Relaxed structures: Pm-3m BaNbO3(110) on I-42d CuInS2(110)

2 cells of BaNbO3(110) on 1 of CuInS2(110), with [1-11] along [1-11]; the film is strained by −4.0% and −4.9% in the plane and +3.8% along its normal. The learned potential PET-MAD placed the film on the substrate, for up to three pairs of terminations. DFT then relaxed up to 6 Å on each side of the interface, with the rest of the substrate held and the rest of the film rigid, and the same atoms of each slab alone.

The interface (8 Ba, 12 Cu, 12 In, 8 Nb, 24 O and 24 S atoms), relaxed in r2SCAN+rVV10:
88
Lattice="6.7768 0 0 -2.3177 6.3681 0 0 0 48" pbc="T T F"
S 1.046 3.769 6.749
S 5.702 0.843 6.873
Cu -0.854 2.984 7.549
In 1.35 5.997 7.482
Cu 2.058 3.312 8.731
S 4.342 3.916 8.818
In 0.067 0.03 8.898
S 2.329 0.976 9.039
S 1.138 4.064 10.724
In 5.593 3.179 10.833
Cu 1.089 6.367 10.833
S 5.591 0.704 10.958
S 2.187 0.704 12.67
Cu 0 0 12.783
In 2.23 3.184 12.783
S 4.546 4.072 12.896
S 5.705 0.888 14.613
In 3.388 0 14.726
Cu -1.159 3.184 14.726
S 1.028 3.888 14.839
S 4.416 3.888 16.557
In 0 0 16.67
Cu 2.23 3.184 16.67
S 2.316 0.888 16.783
S 1.157 4.072 18.5
Cu 3.388 0 18.613
In -1.159 3.184 18.613
S 5.575 0.704 18.726
S 2.187 0.704 20.444
Cu 0 0 20.557
In 2.23 3.184 20.557
S 4.546 4.072 20.67
S 5.705 0.888 22.387
In 3.388 0 22.5
Cu -1.159 3.184 22.5
S 1.028 3.888 22.613
S 4.408 3.846 24.314
Cu 2.234 3.146 24.407
In -2.29 6.324 24.395
S 2.33 0.872 24.599
S 1.182 4.1 26.214
In -1.081 3.144 26.302
Cu 3.334 0 26.491
S 5.581 0.663 26.501
Cu -1.833 6.141 27.674
S 2.324 0.72 28.432
In 2.052 3.28 28.36
S 4.594 4.019 28.365
O 0.443 2.579 29.674
O 2.237 5.027 29.665
Ba 4.937 1.282 29.825
Nb 1.373 1.469 31.037
O 2.894 2.731 30.973
Ba 0.094 4.691 31.007
O -2.167 6.265 30.95
Nb 3.543 4.591 31.073
O 2.489 0.558 32.49
O 0.346 2.245 32.487
O 4.795 3.85 32.497
O 2.473 5.29 32.498
O 4.799 1.393 33.946
Nb -0.878 2.994 33.949
Ba 2.543 2.971 33.992
O 0.242 4.584 34.002
Ba -2.052 6.192 33.995
Nb 1.342 6.187 33.956
O 2.537 0.606 35.458
O 0.26 2.199 35.46
O 4.766 3.789 35.458
O 2.489 5.383 35.46
O 2.519 2.991 36.927
O -2.028 6.175 36.927
Nb 1.395 1.407 36.97
Ba 4.798 1.391 36.984
Ba 0.251 4.575 36.984
Nb 3.624 4.59 36.97
O 2.57 0.582 38.381
O 0.286 2.178 38.441
O 4.799 3.766 38.381
O 2.516 5.362 38.441
O 4.816 1.38 39.927
O 0.269 4.564 39.927
Nb -1.032 3.103 39.989
Nb 1.198 6.287 39.989
Ba 2.429 3.052 40.156
Ba -2.118 6.236 40.156
O 2.467 0.65 41.285
O 4.696 3.835 41.285

The strained slab of Pm-3m BaNbO3(110) alone (8 Ba, 8 Nb and 24 O atoms), relaxed in r2SCAN+rVV10:
40
Lattice="6.7768 0 0 -2.3177 6.3681 0 0 0 25.6" pbc="T T F"
Ba 5.309 0.99 6.893
O 0.518 2.476 7.145
O 2.487 4.952 7.132
O 3.276 2.256 7.818
O -1.85 6.364 8.295
Nb 1.477 1.654 8.515
Nb 3.374 4.089 8.505
Ba 0.107 4.682 8.474
O 4.778 3.729 9.943
O 2.586 0.628 9.987
O 0.374 2.254 10
O 2.531 5.275 9.975
Ba -2.043 6.172 11.308
Nb -0.87 2.981 11.443
O 0.223 4.601 11.447
Nb 1.388 6.172 11.397
O 4.84 1.369 11.502
Ba 2.527 2.97 11.556
O 2.549 0.597 12.918
O 0.272 2.19 12.919
O 4.779 3.781 12.918
O 2.502 5.374 12.919
Nb 1.408 1.398 14.43
Ba 4.811 1.382 14.444
O 2.531 2.982 14.387
Ba 0.264 4.566 14.444
Nb 3.637 4.582 14.43
O -2.016 6.166 14.387
O 2.582 0.573 15.841
O 4.812 3.757 15.841
O 0.299 2.169 15.9
O 2.528 5.353 15.9
O 4.829 1.371 17.387
Nb -1.019 3.094 17.449
O 0.282 4.555 17.387
Nb 1.21 6.278 17.449
Ba 2.442 3.043 17.616
Ba -2.105 6.227 17.616
O 2.479 0.642 18.745
O 4.709 3.826 18.745
